Relaxed surfaces of GeSi3 (Pmma)

Miller indices refer to the conventional cell with roughly a = 3.9 Å, b = 3.9 Å, c = 22.0 Å. A slab's termination, or an adsorbate's site, needn't be the most stable one. Unless it was free, the lattice is the bulk crystal's, which may come from another functional.

A (001) slab (8 Ge and 24 Si atoms), relaxed in r2SCAN+rVV10:
32
Lattice="3.8781 0 0 0 7.76 0 0 0 34.4147" pbc="T T F"
Ge 0 0.564 6.717
Ge 0 5.988 7.483
Ge 1.939 0.833 8.294
Ge 1.939 4.859 8.374
Si 1.939 2.816 9.657
Si 1.939 6.808 9.894
Si 0 2.862 11.032
Si 0 6.734 11.21
Si 0 0.959 12.471
Si 0 4.754 12.467
Si 1.939 0.948 13.823
Si 1.939 4.768 13.813
Si 1.939 6.732 15.137
Si 1.939 2.864 15.195
Si 0 2.866 16.535
Si 0 6.729 16.493
Si 0 0.907 17.842
Si 0 4.808 17.881
Si 1.939 0.91 19.182
Si 1.939 4.805 19.238
Si 1.939 2.829 20.55
Si 1.939 6.767 20.566
Si 0 2.814 21.898
Si 0 6.779 21.915
Si 0 4.789 23.167
Si 0 0.927 23.343
Si 1.939 4.862 24.483
Si 1.939 0.88 24.717
Ge 1.939 2.918 26.009
Ge 1.939 6.653 26.077
Ge 0 4.05 26.896
Ge 0 6.388 27.655
